Relaxed structures: P4132 Ta3Al2C(110) on P63/mmc Pm(0001)

2 cells of Ta3Al2C(110) on 12 of Pm(0001), with [001] along [11-20]; the film is strained by +3.9% and −4.5% in the plane and −0.2% along its normal. The learned potential PET-MAD placed the film on the substrate, for up to three pairs of terminations. DFT then relaxed up to 6 Å on each side of the interface, with the rest of the substrate held and the rest of the film rigid, and the same atoms of each slab alone.

The interface (48 Al, 24 C, 48 Pm and 72 Ta atoms), relaxed in r2SCAN+rVV10:
192
Lattice="-7.321 0 0 0 -19.0204 0 0 0 38.4" pbc="T T F"
Pm -7.306 -16.914 6.845
Pm -3.645 -16.914 6.845
Pm -5.476 -13.744 6.845
Pm -1.815 -13.744 6.845
Pm -7.306 -10.574 6.845
Pm -3.645 -10.574 6.845
Pm -5.476 -7.404 6.845
Pm -1.815 -7.404 6.845
Pm -7.306 -4.234 6.845
Pm -3.645 -4.234 6.845
Pm -5.476 -1.063 6.845
Pm -1.815 -1.063 6.845
Pm -5.472 -15.86 9.703
Pm -1.811 -15.86 9.703
Pm -7.302 -12.689 9.703
Pm -3.641 -12.689 9.703
Pm -5.472 -9.519 9.703
Pm -1.811 -9.519 9.703
Pm -7.302 -6.349 9.703
Pm -3.641 -6.349 9.703
Pm -5.472 -3.179 9.703
Pm -1.811 -3.179 9.703
Pm -7.302 -0.009 9.703
Pm -3.641 -0.009 9.703
Pm -1.807 -17.505 12.6
Pm -3.753 -14.631 12.584
Pm -2.255 -11.347 12.639
Pm -5.036 -7.56 12.621
Pm -3.145 -4.798 12.649
Pm -5.504 -1.538 12.602
Pm -5.626 -17.378 12.701
Pm -6.079 -11.092 12.716
Pm -1.206 -7.85 12.716
Pm -0.168 -14.392 12.802
Pm -7.001 -4.673 12.757
Pm -1.801 -1.695 12.753
Pm -3.609 -18.923 15.15
Pm -3.667 -9.429 15.052
Pm -4.456 -3.282 15.145
Pm -4.501 -12.759 15.163
Pm -0.222 -18.988 15.597
Pm -0.634 -12.528 15.725
Pm -0.228 -9.457 15.677
Pm -0.632 -3.07 15.731
Pm -1.995 -15.951 16.086
Pm -1.993 -6.515 16.12
Pm -6.241 -6.028 16.133
Pm -6.25 -15.536 16.16
Ta -2.986 -11.891 17.621
Ta -5.247 -10.165 17.607
Ta -2.982 -2.371 17.618
Ta -5.25 -0.651 17.614
Al -4.433 -17.048 17.783
Al -3.796 -14.517 17.802
Al -4.45 -7.548 17.777
Al -3.783 -5.01 17.791
Al -2.53 -9.221 18.126
Al -2.525 -18.724 18.152
Al -5.699 -12.827 18.161
Al -5.691 -3.318 18.164
C -0.463 -15.779 18.279
C -0.461 -6.271 18.289
Ta -7.194 -17.77 18.772
Ta -1.042 -13.788 18.771
Ta -7.199 -8.262 18.767
Ta -1.042 -4.279 18.774
Ta -0.463 -11.023 19.017
Ta -0.461 -1.515 19.014
Ta -2.272 -16.21 19.556
Ta -5.964 -15.351 19.563
C -2.282 -12.145 19.6
C -5.956 -9.908 19.587
Ta -2.285 -6.699 19.558
Ta -5.958 -5.841 19.557
C -2.283 -2.632 19.599
C -5.958 -0.391 19.593
Ta -4.12 -11.025 20.096
Ta -4.124 -1.512 20.097
Ta -4.716 -17.806 20.439
Ta -3.524 -13.753 20.442
Ta -4.718 -8.299 20.432
Ta -3.527 -4.24 20.435
Al -1.884 -18.669 20.774
C -4.12 -15.781 20.785
Al -6.358 -12.889 20.779
Al -1.886 -9.158 20.767
C -4.122 -6.27 20.788
Al -6.36 -3.378 20.776
Al -0.032 -16.991 21.516
Al -0.891 -14.567 21.517
Al -0.032 -7.483 21.516
Al -0.89 -5.058 21.517
Ta -1.692 -11.805 21.657
Ta -6.551 -10.241 21.653
Ta -1.692 -2.296 21.656
Ta -6.553 -0.729 21.653
Ta -2.873 -16.555 22.448
Ta -5.37 -15.002 22.45
Ta -2.872 -7.046 22.447
Ta -5.368 -5.492 22.448
Al -4.568 -12.236 22.608
Al -3.673 -9.808 22.606
Al -4.568 -2.727 22.607
Al -3.674 -0.299 22.608
Al -5.548 -17.639 23.302
Al -2.696 -13.917 23.301
C -0.462 -11.023 23.336
Al -5.548 -8.128 23.302
Al -2.696 -4.407 23.301
C -0.462 -1.512 23.336
Ta -1.039 -18.509 23.732
Ta -7.203 -13.046 23.727
Ta -1.039 -8.999 23.732
Ta -7.203 -3.535 23.727
Ta -0.461 -15.777 24.081
Ta -0.461 -6.267 24.081
C -2.292 -16.914 24.555
C -5.951 -14.642 24.556
Ta -2.289 -11.455 24.554
Ta -5.952 -10.593 24.556
C -2.292 -7.404 24.555
C -5.951 -5.131 24.556
Ta -2.289 -1.945 24.554
Ta -5.952 -1.083 24.556
Ta -4.121 -15.781 25.029
Ta -4.121 -6.271 25.029
Ta -3.539 -18.514 25.384
Ta -4.7 -13.048 25.381
Ta -3.539 -9.004 25.384
Ta -4.7 -3.538 25.381
Al -6.355 -17.642 25.81
Al -1.886 -13.921 25.807
C -4.12 -11.025 25.774
Al -6.355 -8.131 25.81
Al -1.886 -4.411 25.807
C -4.12 -1.515 25.774
Al -0.039 -12.235 26.497
Al -0.884 -9.812 26.501
Al -0.039 -2.725 26.497
Al -0.884 -0.302 26.501
Ta -1.711 -16.564 26.649
Ta -1.711 -7.054 26.649
Ta -6.527 -14.996 26.652
Ta -6.528 -5.486 26.652
Ta -2.893 -11.823 27.445
Ta -5.349 -10.224 27.442
Ta -2.893 -2.313 27.445
Ta -5.349 -0.714 27.442
Al -4.543 -17.003 27.545
Al -3.702 -14.556 27.544
Al -4.543 -7.493 27.545
Al -3.702 -5.046 27.544
Al -2.665 -18.666 28.32
C -0.462 -15.777 28.279
Al -5.58 -12.893 28.319
Al -2.665 -9.156 28.32
C -0.462 -6.267 28.279
Al -5.58 -3.382 28.319
Ta -7.18 -17.79 28.628
Ta -1.065 -13.764 28.634
Ta -7.18 -8.279 28.628
Ta -1.065 -4.254 28.634
Ta -0.457 -11.024 28.967
Ta -0.457 -1.514 28.967
C -2.249 -12.123 29.513
C -5.994 -9.915 29.508
C -2.249 -2.613 29.513
C -5.994 -0.405 29.508
Ta -2.16 -16.231 29.63
Ta -6.087 -15.33 29.631
Ta -2.16 -6.721 29.63
Ta -6.087 -5.82 29.631
Ta -4.129 -11.026 30.027
Ta -4.129 -1.515 30.027
Ta -4.724 -17.797 30.219
Ta -3.519 -13.762 30.216
Ta -4.724 -8.287 30.219
Ta -3.519 -4.252 30.216
C -4.12 -15.779 30.329
C -4.12 -6.269 30.329
Al -6.285 -12.849 30.949
Al -6.285 -3.339 30.949
Al -1.957 -18.716 30.956
Al -1.957 -9.206 30.956
Ta -1.554 -11.904 31.438
Ta -6.684 -10.153 31.437
Ta -1.554 -2.393 31.438
Ta -6.684 -0.642 31.437
Al -7.285 -17.016 31.49
Al -0.955 -14.55 31.486
Al -7.285 -7.506 31.49
Al -0.955 -5.04 31.486

The strained slab of P4132 Ta3Al2C(110) alone (48 Al, 24 C and 72 Ta atoms), relaxed in r2SCAN+rVV10:
144
Lattice="-7.321 0 0 0 -19.0204 0 0 0 26.88" pbc="T T F"
Al -4.653 -16.897 6.485
Al -3.684 -14.412 6.484
Ta -3.069 -11.745 6.54
Ta -5.268 -10.055 6.541
Al -4.653 -7.387 6.485
Al -3.684 -4.902 6.484
Ta -3.069 -2.235 6.54
Ta -5.268 -0.544 6.541
Al -2.648 -18.583 7.005
Al -5.689 -12.726 7.004
Al -2.648 -9.073 7.005
Al -5.689 -3.216 7.004
C -0.509 -15.655 7.623
C -0.509 -6.144 7.623
Ta -7.21 -17.68 7.734
Ta -1.128 -13.63 7.733
Ta -7.21 -8.17 7.734
Ta -1.128 -4.119 7.733
Ta -0.508 -10.899 7.915
Ta -0.508 -1.389 7.915
Ta -2.437 -16.12 8.364
Ta -5.901 -15.189 8.364
Ta -2.437 -6.61 8.364
Ta -5.901 -5.679 8.364
C -2.374 -11.986 8.471
C -5.964 -9.812 8.472
C -2.374 -2.476 8.471
C -5.964 -0.302 8.472
Ta -4.169 -10.899 9.007
Ta -4.169 -1.389 9.007
Ta -4.798 -17.657 9.324
Ta -3.54 -13.652 9.323
Ta -4.798 -8.147 9.324
Ta -3.54 -4.142 9.323
Al -1.938 -18.54 9.653
C -4.169 -15.655 9.676
Al -6.4 -12.769 9.653
Al -1.938 -9.029 9.653
C -4.169 -6.144 9.676
Al -6.4 -3.259 9.653
Al -0.08 -16.862 10.416
Al -0.937 -14.447 10.415
Al -0.08 -7.351 10.416
Al -0.937 -4.937 10.415
Ta -1.727 -11.702 10.533
Ta -6.611 -10.097 10.534
Ta -1.727 -2.192 10.533
Ta -6.611 -0.587 10.534
Ta -2.912 -16.426 11.321
Ta -5.425 -14.883 11.322
Ta -2.912 -6.915 11.321
Ta -5.425 -5.373 11.322
Al -4.618 -12.116 11.491
Al -3.72 -9.682 11.492
Al -4.618 -2.606 11.491
Al -3.72 -0.172 11.492
Al -5.595 -17.515 12.183
Al -2.743 -13.793 12.182
C -0.51 -10.899 12.217
Al -5.595 -8.004 12.183
Al -2.743 -4.283 12.182
C -0.51 -1.388 12.217
Ta -1.087 -18.385 12.613
Ta -7.25 -12.922 12.608
Ta -1.087 -8.875 12.613
Ta -7.25 -3.411 12.608
Ta -0.508 -15.653 12.962
Ta -0.508 -6.143 12.962
C -2.34 -16.79 13.436
C -5.998 -14.518 13.437
Ta -2.336 -11.331 13.435
Ta -5.999 -10.469 13.437
C -2.34 -7.28 13.436
C -5.998 -5.007 13.437
Ta -2.336 -1.82 13.435
Ta -5.999 -0.959 13.437
Ta -4.169 -15.657 13.91
Ta -4.169 -6.146 13.91
Ta -3.587 -18.39 14.265
Ta -4.747 -12.924 14.262
Ta -3.587 -8.88 14.265
Ta -4.747 -3.414 14.262
Al -6.402 -17.517 14.691
Al -1.933 -13.797 14.688
C -4.168 -10.901 14.655
Al -6.402 -8.007 14.691
Al -1.933 -4.287 14.688
C -4.168 -1.391 14.655
Al -0.086 -12.111 15.378
Al -0.932 -9.688 15.382
Al -0.086 -2.601 15.378
Al -0.932 -0.178 15.382
Ta -1.758 -16.44 15.53
Ta -6.575 -14.872 15.533
Ta -1.758 -6.93 15.53
Ta -6.575 -5.362 15.533
Ta -2.941 -11.699 16.326
Ta -5.397 -10.1 16.323
Ta -2.941 -2.189 16.326
Ta -5.397 -0.59 16.323
Al -4.59 -16.879 16.426
Al -3.749 -14.432 16.425
Al -4.59 -7.369 16.426
Al -3.749 -4.922 16.425
Al -2.712 -18.542 17.202
C -0.509 -15.653 17.16
Al -5.628 -12.769 17.2
Al -2.712 -9.031 17.202
C -0.509 -6.143 17.16
Al -5.628 -3.258 17.2
Ta -7.227 -17.666 17.509
Ta -1.112 -13.64 17.515
Ta -7.227 -8.155 17.509
Ta -1.112 -4.13 17.515
Ta -0.505 -10.9 17.848
Ta -0.505 -1.389 17.848
C -2.296 -11.999 18.394
C -6.041 -9.791 18.389
C -2.296 -2.489 18.394
C -6.041 -0.281 18.389
Ta -2.208 -16.107 18.512
Ta -6.134 -15.206 18.512
Ta -2.208 -6.597 18.512
Ta -6.134 -5.696 18.512
Ta -4.176 -10.902 18.908
Ta -4.176 -1.391 18.908
Ta -4.771 -17.673 19.1
Ta -3.566 -13.638 19.097
Ta -4.771 -8.163 19.1
Ta -3.566 -4.128 19.097
C -4.167 -15.655 19.21
C -4.167 -6.145 19.21
Al -2.004 -18.592 19.837
Al -6.332 -12.725 19.83
Al -2.004 -9.082 19.837
Al -6.332 -3.215 19.83
Ta -1.601 -11.78 20.319
Ta -6.731 -10.028 20.318
Ta -1.601 -2.269 20.319
Ta -6.731 -0.518 20.318
Al -0.011 -16.892 20.371
Al -1.002 -14.426 20.367
Al -0.011 -7.382 20.371
Al -1.002 -4.915 20.367

The interface (48 Al, 24 C, 48 Pm and 72 Ta atoms), relaxed in r2SCAN+rVV10:
192
Lattice="-7.321 0 0 0 -19.0204 0 0 0 38.4" pbc="T T F"
Pm -7.306 -16.914 6.677
Pm -3.645 -16.914 6.677
Pm -5.476 -13.744 6.677
Pm -1.815 -13.744 6.677
Pm -7.306 -10.574 6.677
Pm -3.645 -10.574 6.677
Pm -5.476 -7.404 6.677
Pm -1.815 -7.404 6.677
Pm -7.306 -4.234 6.677
Pm -3.645 -4.234 6.677
Pm -5.476 -1.063 6.677
Pm -1.815 -1.063 6.677
Pm -5.472 -15.86 9.534
Pm -1.811 -15.86 9.534
Pm -7.302 -12.689 9.534
Pm -3.641 -12.689 9.534
Pm -5.472 -9.519 9.534
Pm -1.811 -9.519 9.534
Pm -7.302 -6.349 9.534
Pm -3.641 -6.349 9.534
Pm -5.472 -3.179 9.534
Pm -1.811 -3.179 9.534
Pm -7.302 -0.009 9.534
Pm -3.641 -0.009 9.534
Pm -5.583 -18.146 12.241
Pm -3.482 -2.307 12.343
Pm -0.191 -14.928 12.428
Pm -3.598 -8.543 12.432
Pm -5.249 -5.203 12.431
Pm -3.671 -14.959 12.495
Pm -5.583 -11.983 12.48
Pm -7.244 -8.638 12.452
Pm -7.214 -2.272 12.529
Pm -1.874 -18.111 12.599
Pm -1.902 -11.675 12.602
Pm -1.698 -5.481 12.616
Pm -5.788 -16.288 15.033
Pm -4.839 -10.155 14.989
Pm -5.877 -6.847 15.009
Pm -4.688 -0.659 15.029
Pm -3.626 -13.162 15.681
Pm -3.623 -3.83 15.668
Pm -7.209 -13.217 15.796
Pm -7.205 -3.841 15.822
Pm -2.806 -7.389 16.146
Pm -0.488 -0.139 16.131
Pm -2.729 -16.772 16.169
Pm -0.496 -9.632 16.159
Al -0.149 -16.16 17.522
C -5.324 -13.293 17.469
Al -3.099 -10.433 17.469
Al -0.207 -6.643 17.514
C -5.326 -3.783 17.468
Al -3.074 -0.914 17.508
Ta -4.787 -15.297 18.047
Ta -5.807 -11.274 18.027
Ta -4.814 -5.796 18.038
Ta -5.808 -1.76 18.014
Ta -5.278 -18.041 18.227
Ta -5.3 -8.533 18.241
C -3.442 -16.866 18.641
C -7.146 -9.692 18.636
C -3.462 -7.363 18.634
C -7.141 -0.186 18.631
Ta -7.07 -13.697 18.836
Ta -3.526 -12.89 18.809
Ta -7.083 -4.184 18.84
Ta -3.536 -3.378 18.797
Ta -1.637 -18.044 19.131
Ta -1.654 -8.534 19.125
Ta -2.23 -15.313 19.55
Ta -1.045 -11.261 19.518
Ta -2.246 -5.801 19.532
Ta -1.043 -1.75 19.528
C -1.638 -13.284 19.872
C -1.653 -3.773 19.872
Al -6.701 -16.195 19.988
Al -3.886 -10.388 19.96
Al -6.717 -6.684 19.98
Al -3.889 -0.877 19.97
Al -4.866 -14.498 20.708
Al -5.728 -12.073 20.703
Al -4.873 -4.989 20.703
Al -5.728 -2.562 20.698
Ta -6.535 -18.843 20.786
Ta -4.061 -17.245 20.791
Ta -6.541 -9.334 20.788
Ta -4.072 -7.738 20.791
Ta -0.402 -14.072 21.606
Ta -2.877 -12.509 21.6
Ta -0.408 -4.561 21.604
Ta -2.881 -2.996 21.599
Al -1.201 -16.845 21.72
Al -2.082 -9.739 21.713
Al -1.209 -7.334 21.717
Al -2.078 -0.227 21.712
Al -3.04 -15.165 22.44
Al -0.241 -11.414 22.438
Al -3.045 -5.653 22.439
Al -0.238 -1.904 22.436
C -5.302 -18.044 22.464
C -5.304 -8.534 22.463
Ta -5.881 -16.02 22.874
Ta -4.723 -10.556 22.87
Ta -5.881 -6.51 22.874
Ta -4.723 -1.046 22.87
Ta -5.302 -13.288 23.224
Ta -5.302 -3.778 23.224
Ta -7.13 -18.476 23.697
Ta -3.472 -17.614 23.698
C -7.134 -14.425 23.698
C -3.472 -12.153 23.698
Ta -7.13 -8.966 23.697
Ta -3.472 -8.104 23.698
C -7.134 -4.915 23.698
C -3.472 -2.642 23.698
Ta -1.642 -13.292 24.172
Ta -1.642 -3.781 24.172
Ta -1.06 -16.025 24.527
Ta -2.22 -10.559 24.524
Ta -1.06 -6.515 24.527
Ta -2.22 -1.049 24.524
C -1.641 -18.046 24.917
C -1.641 -8.536 24.917
Al -3.875 -15.152 24.953
Al -6.727 -11.432 24.95
Al -3.875 -5.642 24.953
Al -6.728 -1.921 24.95
Al -5.726 -16.834 25.644
Al -4.88 -9.746 25.64
Al -5.726 -7.323 25.644
Al -4.88 -0.235 25.64
Ta -6.541 -14.077 25.789
Ta -4.057 -12.505 25.794
Ta -6.541 -4.567 25.789
Ta -4.057 -2.994 25.794
Ta -0.398 -18.835 26.576
Ta -2.886 -17.255 26.575
Ta -0.398 -9.325 26.576
Ta -2.886 -7.745 26.575
Al -2.069 -14.505 26.707
Al -1.213 -12.077 26.706
Al -2.069 -4.995 26.707
Al -1.213 -2.566 26.706
Al -0.207 -16.181 27.425
Al -3.076 -10.399 27.421
Al -0.207 -6.671 27.425
Al -3.076 -0.889 27.421
C -5.303 -13.288 27.466
C -5.303 -3.778 27.466
Ta -4.727 -15.301 27.809
Ta -5.877 -11.275 27.81
Ta -4.727 -5.791 27.809
Ta -5.877 -1.765 27.81
Ta -5.298 -18.043 28.159
Ta -5.298 -8.533 28.159
C -3.493 -16.928 28.648
C -3.493 -7.418 28.648
Ta -7.155 -13.722 28.661
Ta -3.45 -12.857 28.663
C -7.109 -9.642 28.65
Ta -7.155 -4.212 28.661
Ta -3.45 -3.347 28.663
C -7.109 -0.132 28.65
Ta -1.646 -18.048 29.119
Ta -1.646 -8.538 29.119
Ta -2.233 -15.339 29.434
Ta -1.047 -11.242 29.435
Ta -2.233 -5.829 29.434
Ta -1.047 -1.731 29.435
C -1.641 -13.29 29.891
C -1.641 -3.78 29.891
Al -6.714 -16.215 29.987
Al -3.893 -10.368 29.983
Al -6.714 -6.704 29.987
Al -3.893 -0.858 29.983
Ta -6.497 -18.919 30.633
Ta -4.104 -17.177 30.633
Ta -6.498 -9.408 30.633
Ta -4.104 -7.667 30.633
Al -4.845 -14.488 30.716
Al -5.757 -12.096 30.712
Al -4.845 -4.978 30.716
Al -5.757 -2.586 30.712
Ta -0.393 -13.996 31.399
Ta -2.892 -12.587 31.4
Ta -0.393 -4.486 31.399
Ta -2.892 -3.077 31.4
Al -1.355 -16.728 31.666
Al -1.932 -9.843 31.659
Al -1.355 -7.218 31.666
Al -1.932 -0.332 31.659

The strained slab of P4132 Ta3Al2C(110) alone (48 Al, 24 C and 72 Ta atoms), relaxed in r2SCAN+rVV10:
144
Lattice="-7.321 0 0 0 -19.0204 0 0 0 28" pbc="T T F"
Al -7.25 -16.063 6.938
Al -2.943 -10.324 6.938
Al -7.25 -6.553 6.938
Al -2.943 -0.814 6.938
C -5.097 -13.193 7.128
C -5.097 -3.683 7.128
Ta -4.59 -15.235 7.501
Ta -5.602 -11.151 7.5
Ta -4.59 -5.725 7.501
Ta -5.603 -1.641 7.5
Ta -5.096 -17.948 7.727
Ta -5.096 -8.438 7.727
C -3.241 -16.776 7.992
C -6.951 -9.61 7.991
C -3.241 -7.266 7.992
C -6.951 -0.1 7.991
Ta -6.918 -13.61 8.108
Ta -3.275 -12.777 8.109
Ta -6.918 -4.1 8.109
Ta -3.275 -3.267 8.109
Ta -1.436 -17.948 8.493
Ta -1.436 -8.438 8.493
Ta -2.036 -15.227 8.911
Ta -0.836 -11.16 8.909
Ta -2.036 -5.717 8.911
Ta -0.836 -1.649 8.909
C -1.436 -13.193 9.252
C -1.436 -3.683 9.252
Al -6.494 -16.072 9.394
Al -3.699 -10.315 9.394
Al -6.494 -6.562 9.394
Al -3.699 -0.804 9.394
Al -4.651 -14.399 10.101
Al -5.542 -11.988 10.099
Al -4.651 -4.888 10.101
Al -5.542 -2.478 10.099
Ta -6.333 -18.747 10.197
Ta -3.86 -17.15 10.198
Ta -6.333 -9.237 10.197
Ta -3.86 -7.64 10.198
Ta -0.195 -13.963 10.985
Ta -2.677 -12.424 10.985
Ta -0.195 -4.452 10.985
Ta -2.677 -2.914 10.985
Al -0.998 -16.747 11.102
Al -1.873 -9.64 11.102
Al -0.998 -7.237 11.102
Al -1.873 -0.13 11.102
Al -2.833 -15.068 11.833
Al -0.039 -11.319 11.832
Al -2.833 -5.558 11.833
Al -0.039 -1.809 11.832
C -5.097 -17.947 11.855
C -5.097 -8.437 11.855
Ta -5.675 -15.924 12.26
Ta -4.518 -10.46 12.256
Ta -5.675 -6.414 12.26
Ta -4.518 -0.95 12.256
Ta -5.097 -13.192 12.61
Ta -5.097 -3.682 12.61
Ta -6.925 -18.38 13.083
Ta -3.267 -17.518 13.085
C -6.928 -14.329 13.084
C -3.266 -12.056 13.084
Ta -6.925 -8.87 13.083
Ta -3.267 -8.008 13.085
C -6.928 -4.819 13.084
C -3.266 -2.546 13.084
Ta -1.437 -13.195 13.558
Ta -1.437 -3.685 13.558
Ta -0.855 -15.929 13.913
Ta -2.015 -10.463 13.91
Ta -0.855 -6.419 13.913
Ta -2.015 -0.953 13.91
C -1.435 -17.95 14.303
Al -3.67 -15.056 14.339
Al -6.522 -11.335 14.336
C -1.435 -8.44 14.303
Al -3.67 -5.546 14.339
Al -6.522 -1.825 14.336
Al -5.52 -16.738 15.03
Al -4.675 -9.65 15.026
Al -5.52 -7.227 15.03
Al -4.675 -0.139 15.026
Ta -6.336 -13.981 15.175
Ta -3.851 -12.409 15.18
Ta -6.336 -4.471 15.175
Ta -3.851 -2.898 15.18
Ta -0.193 -18.739 15.962
Ta -2.68 -17.159 15.961
Ta -0.193 -9.229 15.962
Ta -2.68 -7.649 15.961
Al -1.864 -14.409 16.093
Al -1.008 -11.98 16.092
Al -1.864 -4.899 16.093
Al -1.008 -2.47 16.092
Al -0.002 -16.085 16.811
Al -2.87 -10.303 16.808
Al -0.002 -6.575 16.811
Al -2.87 -0.793 16.808
C -5.097 -13.192 16.852
C -5.097 -3.682 16.852
Ta -4.522 -15.205 17.195
Ta -5.672 -11.179 17.196
Ta -4.522 -5.694 17.195
Ta -5.672 -1.669 17.196
Ta -5.093 -17.947 17.546
Ta -5.093 -8.437 17.546
C -3.287 -16.832 18.034
Ta -6.95 -13.626 18.047
Ta -3.244 -12.761 18.049
C -6.903 -9.546 18.036
C -3.287 -7.322 18.034
Ta -6.95 -4.116 18.047
Ta -3.244 -3.251 18.049
C -6.903 -0.036 18.036
Ta -1.441 -17.952 18.505
Ta -1.441 -8.442 18.505
Ta -2.027 -15.243 18.82
Ta -0.841 -11.146 18.821
Ta -2.027 -5.733 18.82
Ta -0.841 -1.635 18.821
C -1.435 -13.194 19.277
C -1.435 -3.683 19.277
Al -6.508 -16.119 19.373
Al -3.687 -10.272 19.369
Al -6.508 -6.608 19.373
Al -3.687 -0.762 19.369
Ta -6.292 -18.822 20.019
Ta -3.898 -17.081 20.019
Ta -6.292 -9.312 20.019
Ta -3.898 -7.571 20.019
Al -4.639 -14.392 20.102
Al -5.552 -12 20.098
Al -4.639 -4.882 20.102
Al -5.552 -2.49 20.098
Ta -0.187 -13.9 20.785
Ta -2.687 -12.491 20.786
Ta -0.187 -4.39 20.785
Ta -2.687 -2.981 20.786
Al -1.726 -9.746 21.045
Al -1.726 -0.236 21.045
Al -1.149 -16.632 21.052
Al -1.149 -7.122 21.052

The interface (48 Al, 24 C, 48 Pm and 72 Ta atoms), relaxed in r2SCAN+rVV10:
192
Lattice="-7.321 0 0 0 -19.0204 0 0 0 38.4" pbc="T T F"
Pm -7.306 -16.914 6.689
Pm -3.645 -16.914 6.689
Pm -5.476 -13.744 6.689
Pm -1.815 -13.744 6.689
Pm -7.306 -10.574 6.689
Pm -3.645 -10.574 6.689
Pm -5.476 -7.404 6.689
Pm -1.815 -7.404 6.689
Pm -7.306 -4.234 6.689
Pm -3.645 -4.234 6.689
Pm -5.476 -1.063 6.689
Pm -1.815 -1.063 6.689
Pm -5.472 -15.86 9.547
Pm -1.811 -15.86 9.547
Pm -7.302 -12.689 9.547
Pm -3.641 -12.689 9.547
Pm -5.472 -9.519 9.547
Pm -1.811 -9.519 9.547
Pm -7.302 -6.349 9.547
Pm -3.641 -6.349 9.547
Pm -5.472 -3.179 9.547
Pm -1.811 -3.179 9.547
Pm -7.302 -0.009 9.547
Pm -3.641 -0.009 9.547
Pm -5.347 -11.856 12.28
Pm -7.298 -8.605 12.287
Pm -0.147 -14.884 12.412
Pm -1.871 -5.328 12.376
Pm -5.564 -18.183 12.525
Pm -3.71 -14.85 12.475
Pm -3.506 -8.487 12.482
Pm -5.321 -5.282 12.498
Pm -1.926 -17.956 12.607
Pm -1.624 -11.686 12.666
Pm -3.691 -2.148 12.682
Pm -0.182 -2.299 12.797
Pm -5.528 -9.723 14.741
Pm -7.3 -6.465 14.891
Pm -5.861 -15.952 15.065
Pm -6.493 -12.807 15.536
Pm -3.351 -12.118 15.62
Pm -0.678 -19.018 15.754
Pm -2.212 -15.273 15.766
Pm -5.741 -3.399 15.831
Pm -3.919 -18.65 15.912
Pm -1.27 -9.439 15.874
Pm -2.425 -4.304 15.902
Pm -3.927 -7.472 16.035
Al -7.208 -14.765 17.646
Al -6.591 -7.82 17.572
Al -6.498 -17.257 17.679
Al -7.318 -5.257 17.665
Ta -0.928 -11.97 17.8
Ta -5.692 -10.556 17.752
Ta -0.799 -2.454 17.802
Ta -5.783 -0.979 17.822
Al -2.836 -10.012 18.43
Ta -2.006 -16.878 18.517
Ta -4.478 -15.217 18.47
Ta -2.03 -7.268 18.499
Ta -4.509 -5.634 18.502
Al -3.809 -2.912 18.463
Al -3.773 -12.487 18.605
Al -2.709 -0.548 18.585
Al -1.881 -14.197 19.238
Al -4.588 -17.885 19.296
C -6.949 -11.265 19.322
Al -4.676 -8.322 19.255
Al -1.922 -4.593 19.267
C -6.936 -1.737 19.41
Ta -0.222 -9.232 19.745
Ta -0.168 -18.721 19.809
Ta -6.325 -13.289 19.776
Ta -6.348 -3.769 19.778
Ta -6.906 -16.009 20.131
Ta -6.919 -6.503 20.11
C -5.059 -14.903 20.541
C -1.455 -7.595 20.548
C -1.437 -17.113 20.579
Ta -1.431 -11.691 20.575
Ta -5.122 -10.817 20.56
C -5.086 -5.372 20.566
Ta -1.432 -2.173 20.598
Ta -5.096 -1.311 20.599
Ta -3.278 -6.492 21.05
Ta -3.257 -16.002 21.054
Ta -2.676 -18.732 21.398
Ta -3.848 -13.274 21.394
Ta -2.691 -9.223 21.374
Ta -3.854 -3.766 21.392
Al -5.495 -17.87 21.821
Al -1.029 -14.144 21.806
C -3.272 -11.243 21.767
Al -5.507 -8.361 21.804
Al -1.031 -4.635 21.809
C -3.265 -1.74 21.792
Al -6.498 -12.459 22.522
Al -0.041 -10.042 22.515
Al -6.5 -2.95 22.533
Al -0.028 -0.535 22.537
Ta -0.843 -16.798 22.668
Ta -5.683 -15.211 22.662
Ta -0.848 -7.287 22.655
Ta -5.688 -5.705 22.663
Ta -2.021 -12.038 23.452
Ta -4.51 -10.463 23.455
Ta -2.021 -2.527 23.452
Ta -4.51 -0.952 23.455
Al -3.688 -17.218 23.602
Al -2.84 -14.795 23.603
Al -3.688 -7.708 23.602
Al -2.84 -5.285 23.603
Al -1.84 -18.9 24.293
C -6.927 -16.006 24.328
Al -4.692 -13.111 24.294
Al -1.84 -9.39 24.293
C -6.927 -6.495 24.328
Al -4.692 -3.601 24.294
Ta -6.347 -18.029 24.719
Ta -0.183 -13.982 24.723
Ta -6.347 -8.518 24.719
Ta -0.183 -4.472 24.723
Ta -6.926 -11.25 25.073
Ta -6.926 -1.74 25.073
Ta -1.433 -16.438 25.546
Ta -5.096 -15.576 25.548
C -1.436 -12.387 25.547
C -5.095 -10.115 25.547
Ta -1.433 -6.928 25.546
Ta -5.096 -6.066 25.548
C -1.436 -2.877 25.547
C -5.095 -0.604 25.547
Ta -3.266 -11.254 26.021
Ta -3.266 -1.743 26.021
Ta -3.844 -18.031 26.373
Ta -2.684 -13.987 26.376
Ta -3.844 -8.521 26.373
Ta -2.684 -4.477 26.376
Al -1.011 -18.897 26.786
C -3.263 -16.009 26.767
Al -5.521 -13.12 26.787
Al -1.011 -9.387 26.786
C -3.263 -6.499 26.767
Al -5.521 -3.61 26.787
Al -6.505 -17.213 27.5
Al -0.027 -14.804 27.503
Al -6.505 -7.703 27.5
Al -0.027 -5.294 27.503
Ta -0.836 -12.022 27.629
Ta -5.692 -10.486 27.63
Ta -0.836 -2.511 27.629
Ta -5.692 -0.976 27.63
Ta -2.017 -16.801 28.4
Ta -4.514 -15.215 28.401
Ta -2.017 -7.291 28.4
Ta -4.514 -5.705 28.401
Al -3.708 -12.468 28.522
Al -2.824 -10.039 28.521
Al -3.708 -2.958 28.522
Al -2.824 -0.529 28.521
Al -4.684 -17.876 29.229
Al -1.848 -14.14 29.23
Al -4.684 -8.366 29.229
Al -1.848 -4.629 29.23
C -6.927 -11.25 29.389
C -6.927 -1.74 29.389
Ta -0.181 -18.732 29.693
Ta -6.35 -13.278 29.687
Ta -0.181 -9.222 29.693
Ta -6.35 -3.768 29.687
Ta -6.925 -16.007 30.055
Ta -6.925 -6.496 30.055
Ta -1.487 -11.672 30.482
Ta -5.048 -10.838 30.484
Ta -1.487 -2.162 30.482
Ta -5.048 -1.327 30.484
C -1.418 -17.189 30.592
C -5.12 -14.82 30.594
C -1.418 -7.678 30.592
C -5.12 -5.31 30.594
Ta -3.269 -16.008 30.859
Ta -3.269 -6.497 30.859
Ta -2.749 -18.738 31.142
Ta -3.782 -13.279 31.144
Ta -2.749 -9.228 31.142
Ta -3.782 -3.769 31.144
C -3.265 -11.25 31.592
C -3.265 -1.739 31.592
Al -5.472 -17.891 31.682
Al -1.059 -14.126 31.681
Al -5.472 -8.38 31.682
Al -1.059 -4.615 31.681
